Relaxed structures from a DFT study of an adatom of F on free-standing monolayer 2H-MoSe2

They can include metastable forms and reference structures, such as a clean host or a free molecule. Learned potentials proposed many of the starting structures, and made any amorphous part.

A slab (FMo81Se162, charge +1), relaxed in r2SCAN+rVV10:
244
Lattice="29.733 0 0 -14.8665 25.7495 0 0 0 19" pbc="T T F"
Se 0.015 1.932 7.087
Se 3.312 1.913 7.101
Se 6.614 1.912 7.088
Se 9.914 1.91 7.085
Se 13.215 1.909 7.084
Se 16.515 1.91 7.085
Se 19.815 1.912 7.089
Se 23.117 1.912 7.101
Se 26.414 1.931 7.087
Se -1.652 4.768 7.101
Se 1.66 4.779 7.092
Se 4.963 4.772 7.088
Se 8.263 4.771 7.085
Se 11.564 4.77 7.083
Se 14.865 4.77 7.083
Se 18.166 4.771 7.085
Se 21.467 4.772 7.088
Se 24.769 4.779 7.092
Se -3.305 7.63 7.09
Se 0.001 7.63 7.09
Se 3.308 7.633 7.088
Se 6.611 7.631 7.085
Se 9.913 7.63 7.083
Se 13.215 7.629 7.083
Se 16.516 7.63 7.083
Se 19.818 7.631 7.085
Se 23.121 7.633 7.088
Se -4.957 10.49 7.086
Se -1.652 10.489 7.087
Se 1.653 10.49 7.086
Se 4.957 10.491 7.085
Se 8.26 10.49 7.084
Se 11.563 10.488 7.083
Se 14.866 10.488 7.083
Se 18.169 10.49 7.084
Se 21.472 10.491 7.084
Se 6.607 13.35 7.085
Se 9.911 13.347 7.085
Se 13.214 13.346 7.085
Se 16.518 13.347 7.085
Se 19.822 13.35 7.084
Se -6.608 13.351 7.085
Se -3.304 13.351 7.085
Se 0 13.351 7.085
Se 3.304 13.351 7.085
Se -8.26 16.212 7.086
Se -4.956 16.213 7.085
Se -1.652 16.213 7.085
Se 1.652 16.213 7.085
Se 4.956 16.212 7.086
Se 8.258 16.207 7.088
Se 11.563 16.205 7.088
Se 14.866 16.205 7.088
Se 18.171 16.207 7.088
Se -9.911 19.072 7.089
Se -6.608 19.074 7.087
Se -3.304 19.074 7.085
Se 0 19.074 7.085
Se 3.305 19.074 7.087
Se 6.608 19.072 7.09
Se 9.906 19.061 7.092
Se 13.214 19.064 7.101
Se 16.523 19.061 7.092
Se -11.563 21.935 7.101
Se -8.258 21.936 7.09
Se -4.955 21.936 7.086
Se -1.652 21.936 7.085
Se 1.651 21.936 7.086
Se 4.954 21.936 7.09
Se 8.259 21.935 7.102
Se 11.549 21.91 7.088
Se 14.879 21.91 7.087
Se -13.186 24.797 7.087
Se -9.897 24.798 7.092
Se -6.602 24.798 7.088
Se -3.302 24.797 7.085
Se -0.002 24.797 7.085
Se 3.298 24.798 7.088
Se 6.594 24.798 7.092
Se 9.883 24.797 7.088
Se 13.215 24.796 7.172
Mo 6.617 0.005 8.748
Mo 9.915 0.003 8.743
Mo 13.215 0.002 8.742
Mo 16.514 0.003 8.744
Mo 19.812 0.005 8.748
Mo 4.967 2.868 8.749
Mo 8.265 2.864 8.744
Mo 11.565 2.863 8.742
Mo 14.864 2.863 8.742
Mo 18.164 2.864 8.744
Mo 21.462 2.868 8.75
Mo 3.312 5.728 8.748
Mo 6.613 5.726 8.744
Mo 9.914 5.724 8.742
Mo 13.215 5.723 8.741
Mo 16.515 5.724 8.742
Mo 19.816 5.726 8.744
Mo 23.117 5.728 8.748
Mo -4.958 8.584 8.745
Mo -1.652 8.582 8.746
Mo 1.654 8.584 8.745
Mo 4.96 8.586 8.743
Mo 8.262 8.584 8.742
Mo 11.564 8.583 8.741
Mo 14.865 8.583 8.741
Mo 18.167 8.584 8.742
Mo 21.469 8.586 8.743
Mo -6.609 11.444 8.743
Mo -3.305 11.444 8.743
Mo 0.001 11.444 8.743
Mo 3.305 11.444 8.743
Mo 6.609 11.443 8.742
Mo 9.912 11.441 8.742
Mo 13.215 11.44 8.742
Mo 16.517 11.441 8.742
Mo 19.82 11.443 8.742
Mo -8.26 14.304 8.742
Mo -4.956 14.305 8.742
Mo -1.652 14.305 8.742
Mo 1.652 14.305 8.742
Mo 4.957 14.304 8.743
Mo 8.259 14.3 8.743
Mo 11.562 14.298 8.744
Mo 14.867 14.298 8.744
Mo 18.17 14.3 8.743
Mo -9.911 17.164 8.745
Mo -6.608 17.166 8.743
Mo -3.304 17.167 8.742
Mo 0 17.167 8.742
Mo 3.304 17.166 8.743
Mo 6.607 17.164 8.745
Mo 9.91 17.156 8.748
Mo 13.214 17.153 8.749
Mo 16.519 17.156 8.747
Mo -8.26 20.028 8.746
Mo -4.956 20.028 8.743
Mo -1.652 20.028 8.742
Mo 1.652 20.028 8.743
Mo 4.956 20.028 8.746
Mo -6.605 22.89 8.745
Mo -3.303 22.89 8.743
Mo -0.001 22.89 8.743
Mo 3.301 22.89 8.746
Mo 0.091 0.053 8.759
Mo 26.339 0.052 8.76
Mo 1.657 2.88 8.756
Mo 24.772 2.879 8.756
Mo 28.081 2.853 8.757
Mo 0.007 5.726 8.751
Mo 26.422 5.726 8.751
Mo 8.259 20.02 8.751
Mo 11.549 20.014 8.756
Mo 14.88 20.014 8.756
Mo 18.17 20.02 8.751
Mo 13.214 22.784 8.76
Mo -9.905 22.893 8.751
Mo 6.601 22.893 8.751
Mo 9.918 22.892 8.757
Mo 16.511 22.893 8.757
Mo -11.544 25.745 8.756
Mo 8.241 25.745 8.756
Se 13.215 24.796 10.143
Se 0.02 1.945 10.426
Se 3.32 1.917 10.407
Se 6.619 1.913 10.405
Se 9.917 1.91 10.401
Se 13.215 1.909 10.4
Se 16.512 1.91 10.401
Se 19.81 1.913 10.405
Se 23.109 1.917 10.407
Se 26.41 1.945 10.426
Se -1.652 4.776 10.405
Se 1.664 4.788 10.411
Se 4.966 4.776 10.405
Se 8.266 4.772 10.401
Se 11.565 4.77 10.399
Se 14.864 4.77 10.399
Se 18.163 4.772 10.401
Se 21.463 4.776 10.405
Se 24.765 4.788 10.411
Se -3.306 7.635 10.405
Se 0.002 7.635 10.405
Se 3.31 7.637 10.403
Se 6.613 7.633 10.401
Se 9.914 7.631 10.399
Se 13.215 7.629 10.399
Se 16.515 7.631 10.399
Se 19.816 7.633 10.401
Se 23.119 7.637 10.403
Se -4.957 10.493 10.401
Se -1.652 10.493 10.401
Se 1.653 10.493 10.401
Se 4.958 10.492 10.401
Se 8.261 10.49 10.4
Se 11.563 10.487 10.399
Se 14.866 10.487 10.399
Se 18.168 10.49 10.399
Se 21.471 10.492 10.4
Se 6.607 13.348 10.401
Se 9.911 13.345 10.401
Se 13.215 13.344 10.401
Se 16.519 13.345 10.401
Se 19.822 13.348 10.4
Se -6.608 13.351 10.4
Se -3.304 13.352 10.399
Se 0 13.352 10.4
Se 3.304 13.351 10.4
Se -8.258 16.21 10.401
Se -4.955 16.212 10.399
Se -1.652 16.213 10.399
Se 1.651 16.212 10.4
Se 4.954 16.21 10.401
Se 8.256 16.203 10.403
Se 11.561 16.199 10.405
Se 14.868 16.199 10.405
Se 18.173 16.203 10.403
Se -9.907 19.069 10.405
Se -6.606 19.073 10.401
Se -3.303 19.074 10.4
Se -0.001 19.074 10.4
Se 3.302 19.073 10.401
Se 6.603 19.069 10.405
Se 9.9 19.053 10.411
Se 13.215 19.054 10.407
Se 16.529 19.053 10.411
Se -11.557 21.931 10.405
Se -8.253 21.933 10.405
Se -4.953 21.935 10.401
Se -1.652 21.935 10.4
Se 1.649 21.935 10.401
Se 4.949 21.933 10.405
Se 8.253 21.931 10.405
Se 11.54 21.899 10.427
Se 14.889 21.899 10.426
Se -13.172 24.794 10.426
Se -9.888 24.797 10.411
Se -6.598 24.798 10.403
Se -3.301 24.797 10.401
Se -0.003 24.797 10.401
Se 3.294 24.798 10.403
Se 6.584 24.797 10.411
Se 9.869 24.794 10.427
F 13.216 24.798 11.917

A slab (FMo36Se72, net moment 1 μB), relaxed in rev-vdW-DF2:
109
Lattice="19.8217 0 0 -9.9108 17.1661 0 0 0 19" pbc="T T F"
Se 0.001 1.903 6.949
Se 3.3 1.908 6.94
Se 6.605 1.908 6.934
Se 9.909 1.908 6.932
Se 13.214 1.908 6.935
Se 16.516 1.912 6.934
Se -1.649 4.763 6.944
Se 1.652 4.767 6.943
Se 4.954 4.769 6.938
Se 8.257 4.77 6.934
Se 11.562 4.77 6.932
Se 14.867 4.771 6.935
Se -3.3 7.628 6.938
Se 0.003 7.627 6.941
Se 3.304 7.629 6.941
Se 6.606 7.631 6.938
Se 9.91 7.631 6.934
Se 13.216 7.631 6.934
Se -4.952 10.49 6.936
Se -1.648 10.489 6.938
Se 1.655 10.489 6.941
Se 4.957 10.492 6.943
Se 8.257 10.493 6.94
Se 11.566 10.491 6.934
Se -3.301 13.349 6.936
Se 0.003 13.35 6.938
Se -6.606 13.351 6.938
Se 3.309 13.352 6.945
Se 6.612 13.353 6.949
Se 9.914 13.354 6.94
Se -8.26 16.209 6.94
Se -4.954 16.209 6.934
Se -1.652 16.211 6.934
Se 1.65 16.211 6.935
Se 4.951 16.212 6.934
Se 8.26 16.212 6.955
Mo 6.608 -0.001 8.606
Mo 9.909 0 8.606
Mo 13.208 0 8.608
Mo 16.497 0.012 8.604
Mo 1.651 2.862 8.618
Mo 4.955 2.861 8.609
Mo 8.258 2.861 8.605
Mo 11.561 2.862 8.605
Mo 14.863 2.867 8.608
Mo 18.169 2.855 8.619
Mo -3.304 5.721 8.611
Mo 0.002 5.721 8.615
Mo 3.305 5.721 8.613
Mo 6.607 5.722 8.609
Mo 9.91 5.723 8.605
Mo 13.214 5.723 8.606
Mo -4.954 8.582 8.608
Mo -1.65 8.582 8.611
Mo 1.653 8.583 8.614
Mo 4.957 8.583 8.613
Mo 8.259 8.583 8.609
Mo 11.564 8.583 8.606
Mo -6.604 11.442 8.609
Mo -3.301 11.443 8.609
Mo 0.002 11.443 8.611
Mo 3.305 11.443 8.615
Mo 6.606 11.445 8.618
Mo 9.917 11.441 8.608
Mo -8.256 14.304 8.613
Mo -4.952 14.304 8.609
Mo -1.65 14.304 8.608
Mo 1.652 14.306 8.611
Mo 4.96 14.309 8.619
Mo 8.271 14.298 8.628
Mo -9.898 17.16 8.628
Mo -6.601 17.163 8.608
Se 0.002 1.913 10.296
Se 3.308 1.904 10.284
Se 6.608 1.906 10.279
Se 9.91 1.908 10.278
Se 13.21 1.91 10.279
Se 16.509 1.916 10.286
Se -1.654 4.769 10.287
Se 1.654 4.77 10.289
Se 4.958 4.767 10.284
Se 8.26 4.768 10.279
Se 11.561 4.769 10.278
Se 14.862 4.773 10.282
Se -3.304 7.629 10.283
Se 0 7.63 10.286
Se 3.305 7.629 10.286
Se 6.61 7.628 10.284
Se 9.912 7.629 10.279
Se 13.214 7.63 10.279
Se -4.953 10.489 10.281
Se -1.651 10.49 10.283
Se 1.652 10.49 10.286
Se 4.955 10.488 10.289
Se 8.264 10.489 10.285
Se 11.567 10.487 10.281
Se -6.603 13.349 10.284
Se 6.604 13.347 10.296
Se 9.925 13.334 10.291
Se -3.301 13.35 10.281
Se 0 13.352 10.283
Se 3.303 13.353 10.287
Se -8.236 16.209 10.291
Se -4.95 16.21 10.281
Se -1.652 16.213 10.279
Se 1.646 16.214 10.282
Se 4.944 16.217 10.286
Se 8.295 16.192 10.268
F 9.099 15.728 12.068

A slab (FMo81Se162, net moment 1 μB), relaxed in r2SCAN+rVV10:
244
Lattice="29.733 0 0 -14.8665 25.7495 0 0 0 19" pbc="T T F"
Se 0.002 1.904 6.996
Se 3.302 1.909 6.989
Se 6.607 1.908 6.986
Se 9.911 1.907 6.987
Se 13.215 1.907 6.987
Se 16.518 1.907 6.987
Se 19.821 1.908 6.986
Se 23.125 1.909 6.983
Se 26.428 1.916 6.979
Se -1.65 4.765 6.992
Se 1.652 4.767 6.991
Se 4.955 4.769 6.987
Se 8.259 4.769 6.987
Se 11.563 4.768 6.987
Se 14.867 4.768 6.987
Se 18.17 4.768 6.987
Se 21.473 4.769 6.986
Se 24.777 4.773 6.984
Se -3.303 7.629 6.987
Se 0 7.629 6.988
Se 3.304 7.629 6.988
Se 6.607 7.63 6.987
Se 9.911 7.63 6.987
Se 13.215 7.63 6.987
Se 16.518 7.63 6.987
Se 19.822 7.63 6.987
Se 23.126 7.63 6.987
Se -4.955 10.491 6.987
Se -1.652 10.491 6.987
Se 1.652 10.491 6.987
Se 4.956 10.491 6.987
Se 8.259 10.491 6.987
Se 11.563 10.491 6.987
Se 14.867 10.491 6.987
Se 18.17 10.491 6.987
Se 21.474 10.491 6.987
Se -6.607 13.352 6.987
Se -3.304 13.352 6.987
Se 0 13.352 6.987
Se 3.304 13.352 6.987
Se 6.607 13.352 6.987
Se 9.911 13.352 6.987
Se 13.215 13.352 6.987
Se 16.518 13.352 6.987
Se 19.822 13.352 6.987
Se -8.259 16.213 6.987
Se -4.955 16.213 6.987
Se -1.652 16.213 6.987
Se 1.652 16.213 6.987
Se 4.955 16.213 6.987
Se 8.259 16.213 6.987
Se 11.562 16.212 6.987
Se 14.865 16.212 6.986
Se 18.171 16.213 6.986
Se -9.909 19.073 6.987
Se -6.607 19.073 6.987
Se -3.304 19.074 6.987
Se 0 19.074 6.987
Se 3.304 19.074 6.987
Se 6.608 19.073 6.988
Se 9.912 19.075 6.99
Se 13.212 19.075 6.987
Se 16.522 19.072 6.984
Se -11.561 21.934 6.988
Se -8.257 21.933 6.987
Se -4.956 21.935 6.987
Se -1.652 21.935 6.987
Se 1.652 21.935 6.987
Se 4.956 21.934 6.987
Se 8.263 21.935 6.991
Se 11.566 21.936 6.994
Se 14.87 21.935 6.987
Se -13.213 24.793 6.987
Se -9.908 24.793 6.985
Se -6.607 24.795 6.986
Se -3.304 24.796 6.987
Se 0 24.796 6.987
Se 3.304 24.796 6.987
Se 6.604 24.795 6.984
Se 9.905 24.794 6.979
Se 13.218 24.795 7.003
Mo 6.608 0 8.643
Mo 9.911 0 8.644
Mo 13.215 0 8.644
Mo 16.518 0 8.644
Mo 19.821 0 8.643
Mo 23.12 0 8.64
Mo 26.409 0.013 8.631
Mo 4.956 2.861 8.644
Mo 8.259 2.861 8.643
Mo 11.563 2.861 8.644
Mo 14.867 2.861 8.644
Mo 18.17 2.861 8.644
Mo 21.473 2.862 8.642
Mo 24.775 2.867 8.64
Mo -3.304 5.722 8.645
Mo 0.001 5.722 8.648
Mo 3.304 5.722 8.646
Mo 6.607 5.722 8.644
Mo 9.911 5.722 8.644
Mo 13.215 5.722 8.644
Mo 16.518 5.722 8.644
Mo 19.822 5.722 8.644
Mo 23.125 5.723 8.643
Mo -4.955 8.583 8.644
Mo -1.652 8.583 8.645
Mo 1.652 8.583 8.645
Mo 4.955 8.583 8.644
Mo 8.259 8.583 8.644
Mo 11.563 8.583 8.644
Mo 14.867 8.583 8.644
Mo 18.17 8.583 8.644
Mo 21.474 8.583 8.644
Mo -6.607 11.444 8.644
Mo -3.304 11.444 8.644
Mo 0 11.444 8.644
Mo 3.304 11.444 8.644
Mo 6.607 11.444 8.644
Mo 9.911 11.444 8.644
Mo 13.215 11.444 8.644
Mo 16.518 11.444 8.644
Mo 19.822 11.444 8.644
Mo -8.259 14.305 8.644
Mo -4.955 14.305 8.644
Mo -1.652 14.305 8.644
Mo 1.652 14.305 8.644
Mo 4.956 14.305 8.644
Mo 8.259 14.305 8.644
Mo 11.563 14.305 8.644
Mo 14.866 14.305 8.643
Mo 18.17 14.305 8.644
Mo -9.911 17.166 8.644
Mo -6.607 17.166 8.644
Mo -3.304 17.166 8.644
Mo 0 17.166 8.644
Mo 3.304 17.166 8.644
Mo 6.607 17.166 8.644
Mo 9.912 17.166 8.645
Mo 13.214 17.166 8.643
Mo 16.518 17.166 8.642
Mo -11.562 20.025 8.643
Mo -8.258 20.027 8.645
Mo -4.955 20.027 8.644
Mo -1.652 20.027 8.644
Mo 1.652 20.027 8.644
Mo 4.956 20.027 8.645
Mo 8.26 20.027 8.646
Mo 11.562 20.029 8.649
Mo 14.871 20.023 8.64
Mo -13.212 22.887 8.646
Mo -9.908 22.887 8.644
Mo -6.607 22.888 8.644
Mo -3.304 22.888 8.644
Mo 0 22.888 8.644
Mo 3.304 22.888 8.644
Mo 6.608 22.89 8.644
Mo 9.915 22.891 8.649
Mo -11.556 25.747 8.642
Mo -1.651 2.857 8.651
Mo 1.651 2.862 8.651
Mo 13.226 22.879 8.659
Mo -14.852 25.744 8.66
Se 0.002 1.913 10.314
Se 3.308 1.904 10.303
Se 6.608 1.907 10.301
Se 9.911 1.907 10.301
Se 13.215 1.907 10.301
Se 16.518 1.907 10.301
Se 19.822 1.908 10.3
Se 23.124 1.909 10.297
Se 26.422 1.915 10.3
Se -1.653 4.769 10.304
Se 1.653 4.771 10.306
Se 4.957 4.768 10.302
Se 8.259 4.768 10.301
Se 11.563 4.768 10.301
Se 14.867 4.768 10.301
Se 18.17 4.768 10.301
Se 21.473 4.769 10.3
Se 24.775 4.771 10.301
Se -3.304 7.629 10.302
Se 0 7.63 10.303
Se 3.304 7.63 10.302
Se 6.607 7.63 10.301
Se 9.911 7.63 10.301
Se 13.215 7.63 10.301
Se 16.518 7.63 10.301
Se 19.822 7.63 10.301
Se 23.126 7.63 10.301
Se -4.955 10.491 10.301
Se -1.652 10.491 10.301
Se 1.652 10.491 10.301
Se 4.956 10.491 10.301
Se 8.259 10.491 10.301
Se 11.563 10.491 10.301
Se 14.867 10.491 10.301
Se 18.17 10.491 10.301
Se 21.474 10.491 10.301
Se -6.607 13.352 10.301
Se -3.304 13.352 10.301
Se 0 13.352 10.301
Se 3.304 13.352 10.301
Se 6.607 13.352 10.301
Se 9.911 13.352 10.301
Se 13.215 13.352 10.301
Se 16.518 13.352 10.301
Se 19.822 13.352 10.301
Se -8.259 16.213 10.301
Se -4.955 16.213 10.301
Se -1.652 16.213 10.301
Se 1.652 16.213 10.301
Se 4.955 16.213 10.301
Se 8.259 16.213 10.301
Se 11.564 16.212 10.302
Se 14.867 16.212 10.3
Se 18.169 16.213 10.3
Se -9.911 19.073 10.301
Se -6.607 19.074 10.301
Se -3.304 19.074 10.301
Se 0 19.074 10.301
Se 3.304 19.074 10.301
Se 6.607 19.074 10.303
Se 9.91 19.072 10.304
Se 13.218 19.072 10.302
Se 16.52 19.071 10.3
Se -11.56 21.932 10.302
Se -8.258 21.934 10.302
Se -4.956 21.935 10.301
Se -1.652 21.935 10.301
Se 1.652 21.935 10.301
Se 4.956 21.935 10.301
Se 8.259 21.936 10.303
Se 11.559 21.932 10.312
Se 14.879 21.917 10.306
Se -13.192 24.792 10.307
Se -9.906 24.794 10.301
Se -6.607 24.796 10.301
Se -3.304 24.796 10.301
Se 0 24.796 10.301
Se 3.304 24.796 10.301
Se 6.605 24.797 10.3
Se 9.901 24.799 10.298
Se 13.251 24.774 10.286
F 14.077 24.306 12.021

A slab (FMo36Se72, charge -1), relaxed in rev-vdW-DF2:
109
Lattice="19.8217 0 0 -9.9108 17.1661 0 0 0 19" pbc="T T F"
Se 0 1.904 6.972
Se 3.298 1.912 6.963
Se 6.605 1.906 6.97
Se 9.911 1.905 6.972
Se 13.217 1.906 6.969
Se 16.524 1.912 6.963
Se -1.649 4.769 6.974
Se 1.649 4.769 6.974
Se 4.952 4.77 6.972
Se 8.257 4.769 6.972
Se 11.564 4.769 6.972
Se 14.869 4.77 6.972
Se -3.301 7.631 6.976
Se 0 7.63 6.977
Se 3.301 7.631 6.976
Se 6.604 7.631 6.972
Se 9.911 7.632 6.97
Se 13.218 7.631 6.972
Se -4.953 10.492 6.974
Se -1.651 10.489 6.977
Se 1.651 10.489 6.977
Se 4.953 10.493 6.974
Se 8.252 10.493 6.963
Se 11.57 10.493 6.963
Se -3.304 13.348 6.974
Se 0 13.348 6.975
Se 3.305 13.348 6.974
Se -6.61 13.353 6.972
Se 6.61 13.353 6.972
Se 9.911 13.36 6.963
Se -8.266 16.208 6.963
Se -4.954 16.205 6.962
Se -1.651 16.208 6.971
Se 1.652 16.208 6.971
Se 4.954 16.205 6.963
Se 8.266 16.208 6.963
Mo -1.649 2.86 8.643
Mo 1.65 2.86 8.643
Mo 4.951 2.86 8.639
Mo 8.258 2.86 8.642
Mo 11.564 2.86 8.641
Mo 14.871 2.86 8.638
Mo -3.301 5.722 8.645
Mo 0 5.724 8.648
Mo 3.301 5.722 8.646
Mo 6.605 5.723 8.644
Mo 9.911 5.724 8.642
Mo 13.217 5.723 8.643
Mo -4.954 8.585 8.646
Mo -1.651 8.583 8.649
Mo 1.651 8.583 8.649
Mo 4.954 8.585 8.646
Mo 8.257 8.587 8.639
Mo 11.564 8.587 8.639
Mo -6.607 11.446 8.643
Mo -3.302 11.443 8.647
Mo 0 11.443 8.649
Mo 3.302 11.443 8.648
Mo 6.607 11.446 8.643
Mo 9.911 11.451 8.622
Mo -4.957 14.303 8.642
Mo -1.652 14.303 8.645
Mo 1.652 14.303 8.645
Mo 4.957 14.303 8.643
Mo 8.269 14.31 8.647
Mo 11.553 14.31 8.646
Mo -6.613 17.163 8.621
Mo -3.306 17.162 8.638
Mo 0 17.163 8.643
Mo 3.307 17.162 8.638
Mo 6.613 17.163 8.622
Mo 9.911 17.155 8.646
Se 0 1.896 10.316
Se 3.296 1.892 10.308
Se 6.602 1.904 10.31
Se 9.911 1.906 10.313
Se 13.22 1.904 10.31
Se 16.525 1.893 10.308
Se -1.651 4.763 10.317
Se 1.651 4.763 10.317
Se 4.953 4.764 10.315
Se 8.258 4.768 10.313
Se 11.563 4.768 10.313
Se 14.868 4.764 10.314
Se -3.305 7.629 10.319
Se 0 7.628 10.322
Se 3.305 7.629 10.319
Se 6.61 7.633 10.315
Se 9.911 7.636 10.31
Se 13.212 7.633 10.315
Se -4.959 10.493 10.317
Se -1.652 10.491 10.321
Se 1.652 10.491 10.322
Se 4.959 10.493 10.318
Se 8.268 10.504 10.309
Se 11.554 10.504 10.309
Se -6.616 13.357 10.316
Se -3.308 13.353 10.317
Se 0 13.352 10.319
Se 3.308 13.353 10.317
Se 6.616 13.357 10.317
Se 9.911 13.368 10.332
Se -8.273 16.204 10.331
Se -4.972 16.213 10.308
Se -1.657 16.212 10.314
Se 1.657 16.212 10.314
Se 4.972 16.213 10.308
Se 8.273 16.204 10.331
F 9.909 15.275 12.038
